Relaxed structures from a DFT study of W(CO)6 adsorbed on fluorinated monoclinic HfO2(001), with 7.6 bridging F per nm²

They can include metastable forms and reference structures, such as a clean host or a free molecule. Learned potentials proposed many of the starting structures, and made any amorphous part.

A slab (C6F16Hf32O62W), relaxed in r2SCAN+rVV10 with the first 28 atoms held:
117
Lattice="10.179 0 0 0 10.3684 0 0 0 31" pbc="T T F"
F 4.031 1.17 5
F 9.121 1.17 5
F 4.032 6.354 5
F 9.121 6.354 5
O 4.256 3.743 5.235
O 9.346 3.743 5.235
O 4.256 8.927 5.235
O 9.346 8.927 5.235
F 1.398 0.967 5.609
F 6.487 0.967 5.609
F 1.398 6.151 5.609
F 6.488 6.151 5.609
Hf 3.034 4.912 6.149
Hf 8.123 4.912 6.149
Hf 3.034 10.096 6.149
Hf 8.123 10.096 6.149
Hf 0.001 2.387 6.374
Hf 5.09 2.387 6.374
Hf 0.001 7.572 6.374
Hf 5.09 7.572 6.374
O 1.676 3.53 6.748
O 6.765 3.53 6.748
O 1.676 8.714 6.748
O 6.765 8.714 6.748
O 3.606 1.24 7.465
O 8.695 1.24 7.466
O 3.606 6.424 7.466
O 8.695 6.424 7.465
O 4.039 3.889 7.77
O 9.124 3.888 7.773
O 4.04 9.074 7.768
O 9.125 9.073 7.772
O 0.851 1.6 8.264
O 5.942 1.599 8.263
O 0.852 6.782 8.264
O 5.943 6.782 8.264
Hf 2.461 2.772 8.663
Hf 7.547 2.776 8.669
Hf 2.461 7.958 8.662
Hf 7.548 7.961 8.668
Hf 4.711 0.226 9.114
Hf 9.794 0.228 9.113
Hf 4.712 5.409 9.114
Hf 9.796 5.41 9.112
O 1.269 4.215 9.448
O 1.274 9.411 9.437
O 6.362 4.218 9.459
O 6.362 9.405 9.455
O 3.141 1.326 10.055
O 8.227 1.327 10.06
O 3.142 6.509 10.054
O 8.229 6.511 10.058
O 3.617 3.847 10.345
O 3.618 9.031 10.336
O 8.707 3.847 10.358
O 8.705 9.033 10.351
O 0.392 6.127 10.949
O 0.39 0.947 10.958
O 5.487 0.955 10.955
O 5.491 6.137 10.952
Hf 2.046 4.936 11.284
Hf 7.15 4.952 11.303
Hf 2.05 10.127 11.277
Hf 7.15 10.139 11.299
Hf 4.295 2.402 11.734
Hf 9.381 2.4 11.746
Hf 4.297 7.584 11.723
Hf 9.378 7.576 11.734
O 0.833 3.545 12.123
O 5.913 3.57 12.13
O 0.841 8.716 12.086
O 5.912 8.752 12.119
O 2.707 1.28 12.639
O 2.711 6.459 12.633
O 7.801 1.302 12.653
O 7.798 6.484 12.651
O 3.161 3.931 12.93
O 3.167 9.116 12.915
O 8.249 9.143 12.946
O 8.256 3.959 12.954
O 10.156 6.82 13.634
O 5.047 6.855 13.647
O 10.15 1.648 13.673
O 5.05 1.672 13.656
Hf 1.666 2.766 14.018
Hf 6.748 2.787 14.018
Hf 1.678 7.932 13.97
Hf 6.741 7.967 14.006
Hf 3.713 0.268 14.25
Hf 8.794 0.284 14.312
Hf 3.718 5.448 14.258
Hf 8.802 5.467 14.322
F 0.283 4.177 14.743
F 0.275 9.324 14.665
F 5.372 4.234 14.78
F 5.365 9.413 14.775
O 2.495 1.423 15.193
O 7.482 1.402 15.18
O 2.497 6.614 15.187
O 7.471 6.585 15.172
F 2.733 3.992 15.399
F 7.834 3.968 15.425
F 7.841 9.138 15.426
F 2.696 9.178 15.374
O 9.87 6.224 16.455
O 9.828 0.549 16.614
C 10.059 7.08 17.203
C 10.068 10.035 17.318
O 3.349 8.424 18.073
C 2.224 8.463 18.237
W 0.191 8.504 18.608
C 8.348 8.526 18.958
O 7.223 8.538 19.142
C 0.42 6.988 19.984
C 0.495 9.874 20.116
O 0.536 6.152 20.751
O 0.659 0.258 20.958

A slab (C6F16Hf32O62W), relaxed in r2SCAN+rVV10 with the first 28 atoms held:
117
Lattice="10.179 0 0 0 10.3684 0 0 0 31" pbc="T T F"
F 4.031 1.17 5
F 9.121 1.17 5
F 4.032 6.354 5
F 9.121 6.354 5
O 4.256 3.743 5.235
O 9.346 3.743 5.235
O 4.256 8.927 5.235
O 9.346 8.927 5.235
F 1.398 0.967 5.609
F 6.487 0.967 5.609
F 1.398 6.151 5.609
F 6.488 6.151 5.609
Hf 3.034 4.912 6.149
Hf 8.123 4.912 6.149
Hf 3.034 10.096 6.149
Hf 8.123 10.096 6.149
Hf 0.001 2.387 6.374
Hf 5.09 2.387 6.374
Hf 0.001 7.572 6.374
Hf 5.09 7.572 6.374
O 1.676 3.53 6.748
O 6.765 3.53 6.748
O 1.676 8.714 6.748
O 6.765 8.714 6.748
O 3.606 1.24 7.465
O 8.695 1.24 7.466
O 3.606 6.424 7.466
O 8.695 6.424 7.465
O 4.036 3.889 7.772
O 9.129 3.889 7.768
O 4.035 9.072 7.773
O 9.128 9.073 7.77
O 0.853 1.598 8.264
O 5.942 1.598 8.264
O 0.853 6.783 8.264
O 5.94 6.785 8.265
Hf 2.458 2.777 8.668
Hf 7.551 2.774 8.662
Hf 2.458 7.96 8.669
Hf 7.551 7.956 8.663
Hf 4.707 0.226 9.112
Hf 9.801 0.225 9.114
Hf 4.705 5.412 9.113
Hf 9.801 5.41 9.114
O 6.363 4.227 9.437
O 6.359 9.399 9.448
O 1.273 4.221 9.455
O 1.273 9.402 9.459
O 3.139 1.326 10.058
O 8.232 1.325 10.054
O 3.138 6.511 10.06
O 8.231 6.51 10.055
O 8.707 3.847 10.336
O 8.707 9.031 10.345
O 3.616 3.848 10.351
O 3.618 9.031 10.358
O 5.481 0.942 10.949
O 0.401 0.953 10.952
O 0.398 6.139 10.956
O 5.479 6.131 10.958
Hf 7.139 4.943 11.277
Hf 2.061 4.955 11.299
Hf 2.061 10.136 11.303
Hf 7.136 10.12 11.284
Hf 4.288 2.392 11.734
Hf 9.386 2.4 11.723
Hf 4.292 7.583 11.746
Hf 9.385 7.586 11.734
O 5.931 3.531 12.086
O 0.823 3.567 12.119
O 5.923 8.729 12.123
O 0.824 8.754 12.13
O 7.801 1.275 12.633
O 7.797 6.464 12.639
O 2.709 1.3 12.651
O 2.712 6.486 12.653
O 8.257 3.932 12.914
O 3.16 3.959 12.945
O 8.251 9.116 12.93
O 3.167 9.143 12.954
O 5.067 1.636 13.636
O 10.137 1.671 13.647
O 5.062 6.832 13.673
O 10.141 6.856 13.656
Hf 6.768 2.747 13.97
Hf 1.652 2.783 14.005
Hf 6.756 7.95 14.017
Hf 1.659 7.971 14.018
Hf 8.803 5.452 14.25
Hf 3.712 0.283 14.322
Hf 8.808 0.263 14.257
Hf 3.706 5.468 14.312
F 5.366 4.14 14.665
F 5.373 9.361 14.742
F 0.277 4.229 14.775
F 0.283 9.418 14.779
O 2.381 1.4 15.172
O 7.586 1.429 15.187
O 2.395 6.586 15.181
O 7.586 6.607 15.193
F 2.752 3.954 15.425
F 7.787 3.994 15.374
F 2.745 9.152 15.425
F 7.823 9.176 15.399
O 4.773 1.03 16.461
O 4.742 5.724 16.621
C 4.969 1.885 17.208
C 4.992 4.84 17.32
O 8.456 3.182 18.047
C 7.332 3.24 18.216
W 5.304 3.309 18.608
C 3.289 3.354 18.993
O 2.169 3.381 19.201
C 5.529 1.797 19.989
C 5.651 4.681 20.106
O 5.638 0.966 20.761
O 5.844 5.434 20.94

A slab (C6F16Hf32O62W), relaxed in r2SCAN+rVV10 with the first 28 atoms held:
117
Lattice="10.179 0 0 0 10.3684 0 0 0 31" pbc="T T F"
F 4.031 1.17 5
F 9.121 1.17 5
F 4.032 6.354 5
F 9.121 6.354 5
O 4.256 3.743 5.235
O 9.346 3.743 5.235
O 4.256 8.927 5.235
O 9.346 8.927 5.235
F 1.398 0.967 5.609
F 6.487 0.967 5.609
F 1.398 6.151 5.609
F 6.488 6.151 5.609
Hf 3.034 4.912 6.149
Hf 8.123 4.912 6.149
Hf 3.034 10.096 6.149
Hf 8.123 10.096 6.149
Hf 0.001 2.387 6.374
Hf 5.09 2.387 6.374
Hf 0.001 7.572 6.374
Hf 5.09 7.572 6.374
O 1.676 3.53 6.748
O 6.765 3.53 6.748
O 1.676 8.714 6.748
O 6.765 8.714 6.748
O 3.606 1.24 7.465
O 8.695 1.24 7.466
O 3.606 6.424 7.466
O 8.695 6.424 7.465
O 4.035 3.888 7.773
O 9.128 3.889 7.77
O 4.036 9.073 7.772
O 9.129 9.074 7.768
O 0.853 1.599 8.263
O 5.94 1.6 8.264
O 0.853 6.782 8.264
O 5.942 6.782 8.264
Hf 2.458 2.776 8.669
Hf 7.551 2.772 8.663
Hf 2.458 7.961 8.668
Hf 7.551 7.958 8.662
Hf 4.705 0.228 9.113
Hf 9.8 0.226 9.114
Hf 4.707 5.41 9.112
Hf 9.801 5.409 9.114
O 6.359 4.215 9.448
O 6.363 9.411 9.437
O 1.273 4.218 9.458
O 1.273 9.405 9.455
O 3.138 1.327 10.06
O 8.23 1.326 10.056
O 3.139 6.51 10.058
O 8.232 6.508 10.054
O 8.706 3.846 10.345
O 8.707 9.031 10.336
O 3.617 3.846 10.357
O 3.616 9.032 10.351
O 5.481 6.126 10.949
O 5.479 0.947 10.958
O 0.398 0.955 10.955
O 0.401 6.137 10.952
Hf 7.135 4.936 11.283
Hf 2.061 4.951 11.303
Hf 2.061 10.138 11.298
Hf 7.139 10.126 11.277
Hf 4.292 2.399 11.745
Hf 9.384 2.401 11.734
Hf 4.288 7.576 11.734
Hf 9.386 7.584 11.723
O 5.923 3.544 12.123
O 0.824 3.569 12.13
O 5.931 8.716 12.087
O 0.823 8.751 12.119
O 7.796 1.279 12.639
O 7.8 6.459 12.633
O 2.712 1.302 12.653
O 2.708 6.484 12.651
O 8.251 3.931 12.929
O 3.16 9.143 12.945
O 8.256 9.116 12.915
O 3.166 3.958 12.954
O 5.066 6.82 13.635
O 10.136 6.854 13.647
O 5.061 1.647 13.673
O 10.14 1.671 13.656
Hf 1.659 2.786 14.018
Hf 6.756 2.765 14.017
Hf 6.767 7.931 13.971
Hf 1.651 7.966 14.005
Hf 3.705 0.283 14.312
Hf 8.803 0.267 14.25
Hf 8.807 5.447 14.257
Hf 3.712 5.466 14.322
F 5.373 4.175 14.741
F 5.366 9.324 14.666
F 0.282 4.233 14.779
F 0.277 9.412 14.775
O 2.394 1.401 15.18
O 7.585 1.422 15.193
O 2.381 6.584 15.171
O 7.586 6.613 15.187
F 2.745 3.967 15.425
F 7.822 3.991 15.399
F 2.752 9.137 15.425
F 7.788 9.177 15.375
O 4.774 6.209 16.457
O 4.736 0.54 16.622
C 4.958 7.066 17.205
C 4.973 10.023 17.322
O 8.424 8.385 18.077
C 7.3 8.434 18.242
W 5.267 8.489 18.611
C 3.245 8.521 18.957
O 2.12 8.538 19.141
C 5.479 6.974 19.99
C 5.577 9.856 20.121
O 5.582 6.14 20.761
O 5.748 0.235 20.965

A slab (C6F16Hf32O62W), relaxed in r2SCAN+rVV10 with the first 28 atoms held:
117
Lattice="10.179 0 0 0 10.3684 0 0 0 31" pbc="T T F"
F 4.031 1.17 5
F 9.121 1.17 5
F 4.032 6.354 5
F 9.121 6.354 5
O 4.256 3.743 5.235
O 9.346 3.743 5.235
O 4.256 8.927 5.235
O 9.346 8.927 5.235
F 1.398 0.967 5.609
F 6.487 0.967 5.609
F 1.398 6.151 5.609
F 6.488 6.151 5.609
Hf 3.034 4.912 6.149
Hf 8.123 4.912 6.149
Hf 3.034 10.096 6.149
Hf 8.123 10.096 6.149
Hf 0.001 2.387 6.374
Hf 5.09 2.387 6.374
Hf 0.001 7.572 6.374
Hf 5.09 7.572 6.374
O 1.676 3.53 6.748
O 6.765 3.53 6.748
O 1.676 8.714 6.748
O 6.765 8.714 6.748
O 3.606 1.24 7.465
O 8.695 1.24 7.466
O 3.606 6.424 7.466
O 8.695 6.424 7.465
O 4.035 3.888 7.773
O 9.128 3.889 7.77
O 4.036 9.073 7.772
O 9.129 9.074 7.768
O 0.853 1.599 8.263
O 5.94 1.6 8.264
O 0.853 6.782 8.264
O 5.942 6.782 8.264
Hf 2.458 2.776 8.669
Hf 7.551 2.772 8.663
Hf 2.458 7.961 8.668
Hf 7.551 7.958 8.662
Hf 4.705 0.228 9.113
Hf 9.8 0.226 9.114
Hf 4.707 5.41 9.112
Hf 9.801 5.409 9.114
O 6.359 4.215 9.448
O 6.363 9.411 9.438
O 1.273 4.218 9.459
O 1.273 9.405 9.455
O 3.138 1.327 10.06
O 8.23 1.326 10.056
O 3.139 6.51 10.058
O 8.232 6.509 10.054
O 8.706 3.846 10.345
O 8.707 9.031 10.336
O 3.617 3.846 10.357
O 3.616 9.033 10.351
O 5.481 6.127 10.949
O 5.479 0.947 10.958
O 0.398 0.955 10.955
O 0.401 6.137 10.952
Hf 7.135 4.936 11.284
Hf 2.061 4.952 11.303
Hf 2.061 10.139 11.298
Hf 7.139 10.127 11.278
Hf 4.292 2.399 11.745
Hf 9.384 2.402 11.734
Hf 4.288 7.576 11.735
Hf 9.386 7.584 11.723
O 5.923 3.544 12.123
O 0.824 3.569 12.13
O 5.931 8.716 12.087
O 0.823 8.751 12.119
O 7.796 1.279 12.639
O 7.801 6.459 12.633
O 2.712 1.302 12.652
O 2.709 6.484 12.651
O 8.251 3.931 12.93
O 3.16 9.143 12.945
O 8.256 9.116 12.915
O 3.166 3.958 12.954
O 5.066 6.82 13.636
O 10.136 6.854 13.647
O 5.061 1.647 13.673
O 10.14 1.671 13.656
Hf 1.658 2.787 14.018
Hf 6.756 2.765 14.017
Hf 6.767 7.932 13.971
Hf 1.651 7.966 14.005
Hf 3.705 0.283 14.312
Hf 8.803 0.267 14.251
Hf 8.807 5.447 14.257
Hf 3.712 5.466 14.322
F 5.373 4.175 14.741
F 5.365 9.324 14.667
F 0.283 4.233 14.779
F 0.277 9.412 14.775
O 2.394 1.401 15.18
O 7.585 1.423 15.193
O 2.381 6.584 15.172
O 7.586 6.613 15.187
F 2.745 3.967 15.425
F 7.822 3.991 15.399
F 2.751 9.138 15.425
F 7.788 9.177 15.376
O 4.776 6.211 16.457
O 4.734 0.543 16.621
C 4.959 7.068 17.205
C 4.967 10.026 17.323
O 8.418 8.409 18.088
C 7.293 8.449 18.25
W 5.259 8.492 18.612
C 3.235 8.515 18.948
O 2.109 8.528 19.126
C 5.473 6.978 19.992
C 5.553 9.859 20.126
O 5.578 6.144 20.763
O 5.712 0.239 20.972

A slab (C6F16Hf32O62W), relaxed in r2SCAN+rVV10 with the first 28 atoms held:
117
Lattice="10.179 0 0 0 10.3684 0 0 0 31" pbc="T T F"
F 4.031 1.17 5
F 9.121 1.17 5
F 4.032 6.354 5
F 9.121 6.354 5
O 4.256 3.743 5.235
O 9.346 3.743 5.235
O 4.256 8.927 5.235
O 9.346 8.927 5.235
F 1.398 0.967 5.609
F 6.487 0.967 5.609
F 1.398 6.151 5.609
F 6.488 6.151 5.609
Hf 3.034 4.912 6.149
Hf 8.123 4.912 6.149
Hf 3.034 10.096 6.149
Hf 8.123 10.096 6.149
Hf 0.001 2.387 6.374
Hf 5.09 2.387 6.374
Hf 0.001 7.572 6.374
Hf 5.09 7.572 6.374
O 1.676 3.53 6.748
O 6.765 3.53 6.748
O 1.676 8.714 6.748
O 6.765 8.714 6.748
O 3.606 1.24 7.465
O 8.695 1.24 7.466
O 3.606 6.424 7.466
O 8.695 6.424 7.465
O 4.038 3.889 7.774
O 9.127 3.89 7.773
O 4.038 9.072 7.765
O 9.128 9.072 7.762
O 0.853 1.601 8.26
O 5.941 1.6 8.262
O 0.85 6.783 8.27
O 5.943 6.781 8.267
Hf 2.458 2.778 8.669
Hf 7.547 2.779 8.666
Hf 2.462 7.957 8.66
Hf 7.552 7.957 8.661
Hf 4.7 0.228 9.108
Hf 9.799 0.225 9.104
Hf 4.716 5.406 9.119
Hf 9.804 5.405 9.123
O 1.27 9.403 9.438
O 6.353 9.399 9.44
O 1.278 4.223 9.455
O 6.37 4.226 9.458
O 8.225 1.322 10.047
O 3.135 1.325 10.054
O 3.142 6.506 10.058
O 8.223 6.508 10.08
O 3.608 9.024 10.334
O 8.701 9.026 10.321
O 3.625 3.847 10.356
O 8.711 3.846 10.35
O 0.393 0.948 10.941
O 5.481 0.95 10.941
O 0.388 6.12 10.969
O 5.484 6.126 10.971
Hf 2.068 4.945 11.314
Hf 7.151 4.942 11.314
Hf 2.045 10.126 11.278
Hf 7.146 10.146 11.254
Hf 4.302 2.404 11.741
Hf 9.399 2.406 11.733
Hf 4.252 7.56 11.725
Hf 9.361 7.572 11.73
O 0.858 3.537 12.115
O 5.961 3.516 12.101
O 0.795 8.746 12.103
O 5.885 8.758 12.115
O 2.719 1.284 12.634
O 7.818 1.281 12.622
O 2.694 6.479 12.643
O 7.755 6.466 12.722
O 8.303 3.931 12.945
O 3.141 9.122 12.905
O 8.227 9.128 12.876
O 3.19 3.953 12.959
O 5.076 1.624 13.645
O 10.171 1.639 13.647
O 10.093 6.866 13.634
O 5.015 6.869 13.659
Hf 6.687 8.003 13.909
Hf 1.705 2.74 14.004
Hf 6.773 2.74 13.999
Hf 1.639 7.955 13.999
Hf 8.823 0.252 14.234
Hf 3.716 0.245 14.254
Hf 8.894 5.416 14.331
Hf 3.696 5.463 14.393
F 5.383 4.149 14.668
F 0.313 4.175 14.711
F 5.396 9.417 14.745
F 0.29 9.405 14.772
O 2.279 6.539 15.142
O 2.477 1.372 15.18
O 7.591 1.375 15.169
O 7.36 6.564 15.261
F 7.854 9.067 15.312
F 2.728 3.923 15.419
F 7.774 3.963 15.383
F 2.786 9.102 15.371
O 9.145 6.069 16.374
O 4.535 5.89 16.453
C 7.978 6.531 16.537
C 5.33 6.264 17.235
O 5.892 9.885 17.61
C 6.266 8.828 17.846
W 6.828 6.919 18.319
C 7.33 5.007 18.876
C 8.629 7.633 19.069
O 7.597 3.938 19.174
O 9.647 8.026 19.396
C 5.76 7.095 20.055
O 5.154 7.168 21.022
